Relaxed structures from a DFT study of an O vacancy in amorphous In-Ga-Zn oxide (In:Ga:Zn = 3:1:1)

They can include metastable forms and reference structures, such as a clean host or a free molecule. Learned potentials proposed many of the starting structures, and made any amorphous part.

A periodic cell (Ga14In42O97Zn14), relaxed in HSE06:
167
Lattice="12.9995 0 0 0 12.9995 0 0 0 12.9995" pbc="T T T"
Ga 8.075 11.032 0.028
O 2.463 2.415 0.123
O 12.564 2.307 0.207
O 4.94 5.533 0.206
In 0.85 3.993 0.398
In 1.706 11.306 0.409
O 8.124 6.659 0.474
In 9.111 4.583 0.629
O 9.796 2.596 0.696
O 8.681 9.41 0.688
O 8.922 12.454 0.652
Zn 3.863 1.201 0.869
In 12.75 8.88 0.856
In 5.685 3.838 1.062
Zn 6.907 8.55 1.095
O 3.584 10.401 1.103
O 11.345 10.774 1.088
Ga 5.25 11.257 1.129
O 2.41 4.849 1.41
O 0.241 6.935 1.461
O 10.943 7.928 1.577
O 0.971 12.997 1.713
O 4.859 12.881 1.804
In 11.443 2.397 1.932
Zn 4.835 6.627 1.856
O 3.091 7.711 1.878
O 7.467 4.252 2.012
O 0.889 10.197 2.014
O 12.455 4.418 2.063
O 6.539 10.392 2.082
Ga 1.802 6.388 2.172
O 4.563 2.513 2.257
Ga 11.582 6.216 2.277
Ga 9.035 0.027 2.351
O 9.896 5.375 2.411
In 9.993 9.671 2.431
O 10.825 0.48 2.592
In 12.315 11.933 2.588
O 6.381 7.503 2.703
In 8.185 6.455 2.93
O 7.725 1.177 2.956
In 2.726 9.646 3.001
O 4.786 5.118 3.088
In 3.131 3.849 3.184
O 9.032 11.415 3.441
In 5.561 0.985 3.476
O 1.499 2.608 3.623
In 1.801 0.51 3.655
In 7.92 3.186 3.657
O 9.131 8.221 3.697
O 1.55 5.632 3.841
O 11.305 2.877 3.934
O 11.653 10.366 3.907
In 7.112 10.834 4.037
In 0.049 4.036 4.148
O 11.732 6.647 4.094
O 2.358 11.48 4.057
Zn 5.835 8.28 4.409
O 4.275 9.553 4.446
O 1.466 8.743 4.513
O 3.669 0.863 4.608
O 7.567 5.243 4.635
O 5.84 12.275 4.638
O 0.055 12.749 4.567
O 6.137 2.761 4.751
Zn 10.376 11.339 5.035
In 5.426 5.048 5.09
In 0.488 6.954 5.121
Ga 10.521 1.921 5.259
In 10.518 7.963 5.264
In 0.646 10.588 5.254
O 8.848 2.636 5.407
O 3.494 4.044 5.386
In 3.988 11.658 5.422
O 6.967 9.427 5.486
O 4.913 7.056 5.606
O 10.245 0.143 5.838
In 3.242 8.446 5.999
O 0.047 4.815 6.106
In 3.355 2.141 6.245
Zn 8.688 5.039 6.242
O 9.903 9.823 6.171
Ga 6.977 2.322 6.354
O 11.818 2.214 6.549
O 2.434 10.347 6.546
In 12.766 0.321 6.644
O 1.948 6.927 6.597
O 9.17 6.988 6.607
O 12.221 7.958 6.583
O 1.852 0.745 6.738
Zn 8.204 8.841 6.808
O 12.404 11.251 6.823
O 7.376 0.67 7.056
In 2.764 5.09 7.16
Ga 9.133 0.269 7.318
O 5.187 2.146 7.292
O 7.414 3.875 7.299
Ga 11.918 3.946 7.275
O 10.17 4.509 7.481
O 4.501 11.911 7.452
O 4.829 5.285 7.56
In 5.828 7.259 7.707
O 2.404 3.175 8.034
In 10.884 10.371 7.999
O 3.95 8.473 8.13
In 0.249 7.197 8.213
In 5.618 0.39 8.366
Zn 5.662 3.84 8.442
O 9.401 11.823 8.402
In 3.239 10.52 8.466
In 9.767 6.761 8.602
O 9.368 8.924 8.627
O 9.589 1.496 8.662
O 12.769 0.601 8.788
In 1.962 1.07 8.783
In 8.787 3.423 8.921
O 1.779 5.895 8.927
O 12.46 3.711 9.03
O 1.178 8.695 9.315
Zn 11.491 1.871 9.446
O 11.648 6.56 9.402
O 1.984 11.97 9.385
Zn 2.781 7.569 9.473
O 6.763 2.889 9.69
O 4.006 0.932 9.788
O 8.9 5.303 9.789
O 6.753 12.463 9.827
In 1.437 4.069 9.873
O 11.815 10.593 9.905
Zn 0.114 11.989 9.866
O 6.723 9.493 10.14
Ga 8.542 9.357 10.212
In 8.838 12.812 10.183
O 4.218 10.658 10.42
O 5.89 6.297 10.508
O 1.56 2.01 10.62
O 10.455 3.007 10.731
O 3.521 4.315 10.674
Ga 5.972 11.069 10.701
In 11.455 4.893 10.754
Zn 0.068 9.141 10.77
Zn 3.315 12.317 10.792
O 8.848 7.748 10.983
Zn 5.605 8.175 10.987
O 3.53 7.343 11.225
O 10.666 0.217 11.294
In 3.616 2.369 11.297
O 8.999 10.857 11.279
In 7.718 5.983 11.39
O 8.243 1.315 11.528
Ga 6.917 2.537 11.465
Ga 4.393 5.696 11.474
O 0.398 4.764 11.554
In 11.148 11.238 12.012
O 0.199 12.08 11.978
Ga 9.965 1.777 12.068
O 11.613 8.982 12.058
O 7.491 4.092 12.292
O 10.48 5.658 12.414
O 1.429 9.365 12.417
In 0.961 0.994 12.531
O 5.366 2.327 12.473
O 6.293 11.311 12.528
O 2.872 12.846 12.543
In 9.931 7.713 12.752
O 5.405 8.496 12.874
In 3.331 8.605 12.894

A periodic cell (Ga14In42O97Zn14), relaxed in r2SCAN:
167
Lattice="12.9995 0 0 0 12.9995 0 0 0 12.9995" pbc="T T T"
O 5.433 8.443 0.015
Ga 8.063 11.063 -0.001
O 5.033 5.571 0.136
O 12.501 2.338 0.163
O 2.421 2.442 0.153
In 0.814 4.042 0.354
In 1.701 11.325 0.45
In 9.028 4.635 0.616
O 9.775 2.654 0.676
O 8.685 9.464 0.704
O 9.031 12.407 0.653
O 8.137 6.739 0.754
In 12.749 8.867 0.836
Zn 3.789 1.188 0.923
In 5.558 3.848 1.11
O 3.596 10.401 1.103
O 11.389 10.76 1.127
Ga 5.268 11.25 1.159
O 2.444 4.836 1.349
Zn 6.955 8.572 1.26
O 0.267 6.893 1.401
O 10.941 7.897 1.57
O 0.994 0.021 1.771
Zn 4.921 6.716 1.759
O 3.124 7.728 1.842
O 4.839 12.872 1.817
In 11.409 2.379 1.919
O 7.425 4.136 1.931
O 12.505 4.375 2.078
Ga 1.858 6.387 2.11
O 0.895 10.182 2.059
O 6.568 10.41 2.115
O 4.477 2.475 2.305
Ga 11.627 6.193 2.265
O 9.964 5.31 2.383
In 9.993 9.698 2.406
Ga 9.055 12.947 2.382
O 10.846 0.442 2.635
In 12.358 11.871 2.665
O 7.734 1.103 2.926
In 8.28 6.507 2.928
O 6.369 7.504 2.853
O 4.785 5.141 2.983
In 2.803 9.615 3.018
In 3.1 3.884 3.211
In 5.599 0.907 3.493
O 9.024 11.372 3.494
In 7.992 3.114 3.569
In 1.847 0.441 3.717
O 9.135 8.298 3.722
O 1.622 5.571 3.783
O 1.574 2.573 3.886
O 11.226 2.897 3.92
O 11.62 10.21 4.02
O 11.832 6.645 4.057
O 2.428 11.409 4.111
In 0.024 3.987 4.173
In 7.114 10.584 4.165
O 7.665 5.182 4.519
O 1.588 8.68 4.489
O 4.383 9.467 4.549
Zn 5.999 8.283 4.601
O 0.083 12.619 4.589
O 3.733 0.798 4.656
O 6.156 2.749 4.664
O 5.895 12.162 4.663
In 5.556 5.043 4.931
In 0.604 6.901 5.082
In 10.729 8.138 5.14
Zn 10.326 11.297 5.084
Ga 10.525 1.899 5.277
O 8.821 2.552 5.384
O 3.632 4.138 5.441
In 0.636 10.41 5.361
In 4.016 11.651 5.5
O 5.189 6.989 5.83
O 10.272 0.108 5.879
O 0.089 4.846 6.109
Zn 8.813 4.977 6.084
In 3.347 8.404 6.066
In 3.291 2.178 6.182
O 9.413 6.908 6.242
O 9.782 9.795 6.249
Ga 6.954 2.326 6.293
Zn 8.071 8.716 6.263
O 11.941 2.204 6.437
O 12.453 8.207 6.433
In 12.772 0.273 6.646
O 2.027 6.915 6.596
O 2.438 10.264 6.622
O 1.876 0.689 6.724
O 12.386 11.216 6.872
O 7.336 0.678 7.042
O 5.147 2.156 7.244
O 7.327 3.937 7.189
Ga 11.956 3.918 7.246
In 2.753 5.082 7.22
Ga 9.081 0.214 7.306
O 10.159 4.279 7.306
O 4.512 11.834 7.54
O 7.539 7.827 7.927
O 2.343 3.167 8.002
O 4.664 5.316 8.036
In 5.67 7.109 8.121
In 10.881 10.413 8.076
In 0.212 7.29 8.164
O 3.972 8.412 8.233
In 9.587 6.93 8.31
In 5.583 0.418 8.364
Zn 5.624 3.762 8.42
O 9.29 11.77 8.422
O 9.573 1.444 8.635
In 3.163 10.481 8.569
O 12.758 0.636 8.785
In 1.949 1.115 8.775
In 8.776 3.397 8.78
O 1.673 5.931 8.936
O 12.428 3.678 9.013
O 9.86 8.89 9.041
O 11.534 6.496 9.083
O 1.182 8.773 9.312
O 1.967 12.021 9.424
Zn 11.445 1.851 9.475
O 8.9 5.359 9.492
O 6.789 2.845 9.637
Zn 2.707 7.543 9.565
O 3.982 0.982 9.79
In 1.372 4.112 9.915
O 6.685 12.553 9.886
O 6.69 9.611 10.028
O 11.837 10.717 9.999
Zn 0.118 12.094 9.951
Ga 8.518 9.422 10.113
In 8.796 12.85 10.191
O 5.896 6.465 10.416
O 4.137 10.664 10.524
O 1.531 2.055 10.635
O 10.339 3.061 10.65
In 11.328 4.967 10.56
O 3.468 4.36 10.709
Ga 5.905 11.116 10.693
Zn 0.033 9.24 10.769
Zn 3.305 12.38 10.817
In 7.842 5.887 11.157
O 8.318 7.936 11.237
O 10.677 0.306 11.254
In 3.592 2.41 11.33
O 3.324 7.244 11.324
Zn 6.177 8.235 11.307
O 8.974 10.902 11.272
Ga 6.9 2.545 11.442
Ga 4.408 5.762 11.43
O 0.223 4.83 11.535
O 8.21 1.31 11.595
Ga 9.943 1.848 12.045
O 0.172 12.121 12.05
O 10.086 5.757 12.086
O 11.551 8.971 12.05
In 11.101 11.304 12.05
O 7.514 4.139 12.164
O 1.396 9.417 12.401
O 5.36 2.363 12.475
O 6.274 11.294 12.533
In 0.933 1.024 12.558
O 2.864 12.882 12.576
In 9.815 7.792 12.76
In 3.349 8.653 12.822

A periodic cell (Ga14In42O97Zn14), relaxed in HSE06:
167
Lattice="12.9995 0 0 0 12.9995 0 0 0 12.9995" pbc="T T T"
O 5.412 8.433 0.032
Ga 8.075 11.058 0.013
O 2.445 2.434 0.12
O 4.998 5.554 0.14
O 12.553 2.314 0.212
In 0.815 4.024 0.36
In 1.695 11.313 0.461
O 9.816 2.697 0.644
In 9.014 4.654 0.62
O 8.686 9.467 0.732
O 9 12.422 0.663
O 8.149 6.743 0.792
In 12.741 8.868 0.842
Zn 3.811 1.185 0.896
In 5.553 3.842 1.095
O 3.585 10.386 1.122
O 11.387 10.775 1.121
Ga 5.259 11.235 1.167
Zn 6.945 8.574 1.275
O 2.417 4.818 1.368
O 0.259 6.9 1.404
O 10.943 7.903 1.572
Zn 4.916 6.706 1.762
O 4.85 12.87 1.799
O 0.999 12.997 1.788
In 11.403 2.384 1.918
O 7.417 4.088 1.901
O 3.103 7.713 1.862
O 12.499 4.386 2.076
Ga 1.835 6.372 2.119
O 0.889 10.169 2.056
O 6.542 10.394 2.136
O 4.483 2.477 2.288
Ga 11.624 6.198 2.275
O 9.959 5.317 2.383
In 10.011 9.696 2.422
Ga 9.046 12.941 2.39
O 10.835 0.447 2.622
In 12.345 11.89 2.66
O 7.723 1.095 2.927
In 8.294 6.522 2.946
O 6.37 7.484 2.858
O 4.775 5.132 2.986
In 2.768 9.604 3.03
In 3.11 3.875 3.209
In 5.592 0.9 3.475
O 9.015 11.364 3.49
In 7.953 3.103 3.556
In 1.845 0.448 3.714
O 9.165 8.289 3.733
O 1.611 5.577 3.792
O 1.587 2.577 3.857
O 11.288 2.856 3.921
O 11.624 10.265 3.993
O 11.839 6.671 4.054
O 2.427 11.414 4.108
In 0.046 3.985 4.153
In 7.116 10.589 4.166
O 7.648 5.171 4.499
O 1.542 8.711 4.529
O 3.723 0.802 4.647
Zn 5.951 8.283 4.579
O 4.335 9.45 4.552
O 5.883 12.158 4.632
O 0.1 12.631 4.601
O 6.15 2.724 4.657
In 5.551 5.062 4.915
In 0.594 6.898 5.101
Zn 10.323 11.29 5.083
In 10.708 8.088 5.179
Ga 10.528 1.888 5.266
O 8.831 2.559 5.34
In 0.66 10.479 5.343
O 3.653 4.129 5.445
In 4.026 11.656 5.47
O 5.184 6.986 5.832
O 10.247 0.105 5.868
O 0.056 4.822 6.082
Zn 8.806 4.957 6.078
In 3.31 8.421 6.081
In 3.317 2.176 6.185
Ga 6.963 2.311 6.272
O 9.393 6.879 6.27
Zn 8.061 8.774 6.291
O 9.811 9.781 6.258
O 11.914 2.168 6.462
O 12.407 8.099 6.477
O 2.054 6.885 6.569
O 2.458 10.3 6.626
In 12.793 0.275 6.657
O 1.881 0.721 6.734
O 12.391 11.216 6.866
O 7.351 0.68 7.041
O 5.161 2.147 7.241
O 7.338 3.91 7.167
Ga 11.95 3.895 7.233
In 2.792 5.085 7.228
Ga 9.092 0.218 7.314
O 10.156 4.243 7.3
O 4.554 11.871 7.493
O 7.511 7.858 7.921
O 2.374 3.177 8
O 4.685 5.334 8.05
In 5.655 7.135 8.099
In 10.889 10.417 8.084
In 0.158 7.223 8.197
O 3.959 8.437 8.23
In 9.56 6.941 8.322
In 5.606 0.431 8.369
Zn 5.652 3.768 8.389
O 9.318 11.783 8.43
In 3.251 10.547 8.533
O 9.572 1.445 8.644
O 12.777 0.629 8.787
In 1.96 1.126 8.775
In 8.78 3.397 8.765
O 1.668 5.917 8.917
O 12.443 3.68 8.998
O 9.849 8.898 9.036
O 11.482 6.468 9.127
O 1.091 8.695 9.33
Zn 11.457 1.86 9.446
O 8.824 5.366 9.439
O 1.993 12.027 9.4
O 6.807 2.866 9.632
Zn 2.669 7.568 9.568
O 3.995 0.998 9.788
In 1.374 4.11 9.904
Zn 0.145 12.077 9.942
O 6.714 12.563 9.877
O 11.839 10.722 10.005
O 6.717 9.62 10.065
Ga 8.538 9.419 10.15
In 8.816 12.854 10.199
O 5.894 6.477 10.435
O 4.183 10.722 10.471
O 1.546 2.058 10.623
O 10.355 3.07 10.638
In 11.34 4.954 10.589
O 3.454 4.38 10.714
Ga 5.943 11.135 10.703
Zn 12.995 9.21 10.785
Zn 3.307 12.398 10.816
In 7.843 5.889 11.128
O 10.669 0.306 11.274
In 3.602 2.437 11.307
O 3.334 7.273 11.319
O 8.327 7.927 11.258
Zn 6.166 8.239 11.321
O 8.99 10.907 11.288
Ga 6.913 2.57 11.432
Ga 4.401 5.78 11.429
O 0.229 4.798 11.538
O 8.216 1.33 11.578
Ga 9.94 1.863 12.03
O 0.184 12.127 12.049
O 10.065 5.759 12.074
O 11.533 8.972 12.073
In 11.118 11.313 12.052
O 7.521 4.164 12.153
O 5.365 2.383 12.448
O 1.395 9.41 12.423
O 6.283 11.278 12.546
In 0.96 1.017 12.55
O 2.854 12.855 12.582
In 9.804 7.785 12.786
In 3.328 8.628 12.862

A periodic cell (Ga14In42O97Zn14), relaxed in r2SCAN:
167
Lattice="12.9995 0 0 0 12.9995 0 0 0 12.9995" pbc="T T T"
O 5.421 8.426 0.024
O 2.412 2.436 0.119
O 5.036 5.499 0.13
O 12.503 2.296 0.227
In 0.79 4.054 0.233
In 1.763 11.293 0.381
O 9.796 2.724 0.713
In 9.009 4.703 0.657
O 8.671 9.559 0.683
O 8.136 6.817 0.781
In 12.728 8.898 0.783
O 9.052 12.545 0.802
Zn 3.753 1.146 0.943
In 5.519 3.78 1.123
O 3.592 10.358 1.111
Zn 6.97 8.601 1.245
O 11.402 10.872 1.18
Ga 5.263 11.22 1.167
O 2.403 4.82 1.293
O 12.239 4.681 1.5
O 0.299 7.06 1.487
O 10.896 7.957 1.499
Zn 4.923 6.665 1.731
O 1.087 12.948 1.752
O 7.375 4.103 1.899
O 3.141 7.683 1.86
O 4.776 12.818 1.854
In 11.444 2.758 1.995
O 0.917 10.155 2
Ga 1.83 6.365 2.093
Ga 11.571 6.281 2.203
O 6.531 10.386 2.175
O 4.407 2.439 2.333
In 9.972 9.767 2.368
Ga 8.998 0.109 2.498
O 9.889 5.346 2.478
In 12.559 11.703 2.736
O 6.33 7.509 2.807
O 7.567 1.105 3.039
O 4.766 5.121 2.989
In 8.253 6.58 2.975
In 2.715 9.572 3.031
O 10.545 1.011 3.066
In 3.062 3.911 3.2
In 5.497 0.89 3.542
O 9.113 11.466 3.53
In 7.881 3.141 3.583
In 1.808 0.393 3.745
O 1.532 5.426 3.697
O 9.099 8.409 3.694
O 11.792 6.743 3.996
O 11.69 10.166 4.053
In 7.177 10.832 4.107
O 1.785 2.496 4.154
In 12.966 3.608 4.248
O 2.12 11.317 4.266
O 12.828 12.983 4.406
O 7.565 5.238 4.524
Zn 5.807 8.271 4.46
O 1.602 8.487 4.479
O 4.247 9.515 4.516
O 3.689 0.646 4.696
O 5.823 12.185 4.741
Ga 10.576 1.62 4.843
O 6.105 2.747 4.751
O 9.388 2.993 4.927
In 5.509 5.064 4.974
In 0.555 6.697 5.04
In 10.736 8.181 5.071
Zn 10.434 11.283 5.157
O 3.623 4.141 5.432
O 6.894 9.42 5.531
In 0.579 10.064 5.544
In 3.932 11.546 5.511
O 5.089 7.006 5.842
O 10.163 0.103 5.874
Zn 8.908 4.785 5.905
O 11.958 2.217 6.018
In 3.149 2.166 6.069
O 0.075 4.758 6.061
In 3.324 8.305 6.054
O 9.419 6.891 6.168
O 9.861 9.771 6.266
O 12.505 8.183 6.423
Zn 8.255 8.543 6.436
Ga 6.614 2.382 6.483
In 12.742 0.265 6.563
O 1.973 6.818 6.595
O 1.829 0.621 6.692
O 2.39 10.088 6.71
O 12.294 11.218 6.755
O 7.267 0.734 7.033
O 7.503 3.838 7.1
Ga 11.908 3.801 7.134
In 2.835 5.043 7.22
Ga 9.017 0.256 7.308
O 10.213 4.442 7.336
O 4.959 2.124 7.363
O 4.427 11.734 7.551
O 4.827 5.174 7.831
O 2.304 3.116 7.958
In 9.927 6.623 8.144
In 5.653 7.031 8.111
In 0.373 7.242 8.133
O 7.584 7.701 8.141
In 10.828 10.389 8.103
In 5.529 0.292 8.342
O 3.962 8.288 8.283
O 9.267 11.79 8.392
O 9.559 1.466 8.624
In 3.154 10.347 8.636
O 12.737 0.605 8.695
In 1.966 1.02 8.735
In 8.731 3.39 8.77
O 12.361 3.51 8.89
Zn 5.192 3.633 8.874
O 9.921 8.685 8.919
O 1.806 5.829 8.964
O 11.756 6.416 9.116
O 1.268 8.728 9.338
O 1.968 11.949 9.424
Zn 11.409 1.762 9.541
O 9.047 5.319 9.514
Ga 8.234 8.825 9.546
O 6.767 2.876 9.673
In 1.258 3.966 9.734
Zn 2.752 7.453 9.663
O 3.974 0.929 9.774
O 11.866 10.688 9.927
Zn 0.111 12.097 9.904
O 6.681 12.533 9.883
O 6.63 9.563 9.988
In 8.812 12.831 10.204
O 5.905 6.444 10.382
O 3.881 4.182 10.457
O 1.532 2.003 10.592
In 11.294 4.937 10.604
O 4.176 10.626 10.562
O 10.341 3.064 10.687
Zn 0.054 9.242 10.735
Ga 5.961 11.086 10.728
Zn 3.324 12.327 10.798
In 7.876 5.832 11.1
O 10.77 0.396 11.218
O 8.248 7.886 11.168
In 3.578 2.327 11.344
Zn 6.181 8.21 11.343
O 0.259 4.768 11.379
Ga 4.489 5.664 11.408
O 3.293 7.066 11.416
O 9.071 11.081 11.375
Ga 6.922 2.525 11.475
O 8.249 1.301 11.616
O 11.549 9.051 12.025
In 11.115 11.326 12.007
O 0.193 12.084 12.011
Ga 9.977 1.871 12.104
O 10.055 5.819 12.089
O 7.537 4.136 12.163
O 1.427 9.393 12.357
O 5.367 2.303 12.494
O 2.875 12.896 12.535
In 0.902 0.995 12.583
O 6.315 11.306 12.567
In 9.752 7.883 12.693
In 3.337 8.566 12.853
Ga 8.147 11.214 12.991

A periodic cell (Ga14In42O97Zn14), relaxed in HSE06:
167
Lattice="12.9995 0 0 0 12.9995 0 0 0 12.9995" pbc="T T T"
O 5.411 8.437 0.031
Ga 8.152 11.219 0.006
O 2.442 2.428 0.076
In 0.775 4.054 0.223
O 5.017 5.489 0.151
O 12.568 2.283 0.28
In 1.763 11.28 0.396
O 9.835 2.76 0.685
In 9 4.716 0.67
O 8.674 9.566 0.696
O 8.142 6.829 0.812
In 12.73 8.892 0.785
O 9.029 12.556 0.82
Zn 3.789 1.15 0.903
In 5.517 3.773 1.12
O 3.587 10.349 1.138
O 11.406 10.884 1.199
Ga 5.259 11.213 1.165
O 2.367 4.795 1.302
Zn 6.961 8.601 1.26
O 12.202 4.705 1.442
O 0.303 7.066 1.49
O 10.904 7.963 1.492
Zn 4.924 6.656 1.756
O 4.802 12.827 1.829
O 1.105 12.918 1.775
O 7.373 4.054 1.884
O 3.131 7.668 1.876
In 11.453 2.78 1.994
O 0.916 10.137 2.006
Ga 1.819 6.349 2.094
Ga 11.566 6.285 2.201
O 6.521 10.383 2.178
O 4.407 2.443 2.323
In 9.982 9.769 2.368
Ga 8.997 0.114 2.511
O 9.877 5.365 2.481
In 12.582 11.679 2.75
O 6.332 7.502 2.827
O 4.748 5.109 3
In 8.261 6.598 2.992
O 10.528 1.037 3.068
O 7.561 1.096 3.062
In 2.696 9.562 3.052
In 3.056 3.901 3.198
In 5.488 0.888 3.526
O 9.112 11.46 3.527
In 7.856 3.132 3.586
O 1.536 5.422 3.697
O 9.136 8.405 3.691
In 1.807 0.386 3.754
O 11.803 6.763 3.987
O 11.703 10.169 4.067
In 7.178 10.846 4.088
O 1.793 2.491 4.153
In 12.967 3.579 4.241
O 2.124 11.31 4.282
O 12.84 12.965 4.407
O 7.54 5.242 4.514
Zn 5.789 8.279 4.475
O 1.591 8.484 4.505
O 4.22 9.503 4.536
O 3.685 0.647 4.69
O 5.808 12.176 4.703
Ga 10.547 1.62 4.843
O 6.098 2.735 4.751
O 9.378 3.005 4.903
In 5.494 5.077 4.965
In 0.552 6.678 5.038
In 10.744 8.176 5.08
Zn 10.433 11.282 5.158
O 3.633 4.135 5.446
O 6.923 9.427 5.491
In 3.941 11.54 5.482
In 0.571 10.047 5.574
O 5.062 7.008 5.845
O 10.128 0.104 5.868
Zn 8.889 4.778 5.896
O 11.939 2.195 6.004
O 0.032 4.741 6.022
In 3.159 2.165 6.067
In 3.296 8.294 6.066
O 9.421 6.9 6.177
O 9.884 9.769 6.276
O 12.508 8.151 6.429
Zn 8.264 8.566 6.446
Ga 6.606 2.368 6.478
In 12.754 0.261 6.555
O 1.967 6.784 6.593
O 1.824 0.65 6.695
O 2.377 10.067 6.732
O 12.297 11.219 6.767
O 7.258 0.724 7.035
O 7.504 3.813 7.093
Ga 11.886 3.784 7.106
In 2.865 5.039 7.239
Ga 9.007 0.256 7.317
O 10.202 4.439 7.323
O 4.961 2.117 7.368
O 4.438 11.747 7.509
O 4.843 5.196 7.837
O 2.31 3.123 7.952
In 9.947 6.612 8.131
In 5.633 7.054 8.114
In 0.37 7.209 8.132
O 7.546 7.729 8.132
In 10.819 10.396 8.116
In 5.526 0.288 8.338
O 3.946 8.293 8.296
O 9.281 11.805 8.409
O 9.547 1.475 8.621
In 3.201 10.38 8.61
O 12.744 0.594 8.681
In 1.964 1.024 8.731
In 8.736 3.398 8.753
O 12.351 3.481 8.848
Zn 5.225 3.653 8.872
O 9.909 8.675 8.896
O 1.805 5.806 8.965
O 11.754 6.383 9.111
O 1.213 8.672 9.357
O 1.979 11.95 9.402
Zn 11.404 1.754 9.525
O 9.039 5.329 9.488
Ga 8.232 8.797 9.547
O 6.799 2.915 9.682
In 1.212 3.95 9.698
Zn 2.721 7.455 9.687
O 3.972 0.937 9.768
O 11.86 10.691 9.932
Zn 0.121 12.085 9.892
O 6.694 12.545 9.868
O 6.663 9.576 10.021
In 8.82 12.84 10.216
O 5.922 6.457 10.398
O 3.942 4.196 10.459
O 4.208 10.672 10.508
O 1.54 2.012 10.571
In 11.28 4.95 10.625
O 10.349 3.083 10.673
Zn 0.023 9.224 10.742
Ga 5.986 11.103 10.727
Zn 3.314 12.34 10.792
In 7.891 5.829 11.079
O 10.769 0.417 11.218
O 8.261 7.875 11.174
In 3.585 2.357 11.31
O 0.241 4.735 11.362
Ga 4.511 5.677 11.42
O 3.318 7.08 11.426
Zn 6.189 8.216 11.357
O 9.094 11.116 11.403
Ga 6.931 2.551 11.477
O 8.251 1.321 11.607
O 11.542 9.064 12.047
In 11.129 11.343 12.018
O 0.195 12.092 12.019
Ga 9.97 1.896 12.085
O 10.035 5.83 12.086
O 7.546 4.162 12.165
O 1.438 9.388 12.38
O 5.37 2.318 12.477
O 2.864 12.863 12.541
In 0.934 0.987 12.592
O 6.322 11.304 12.569
In 9.739 7.885 12.713
In 3.331 8.547 12.891
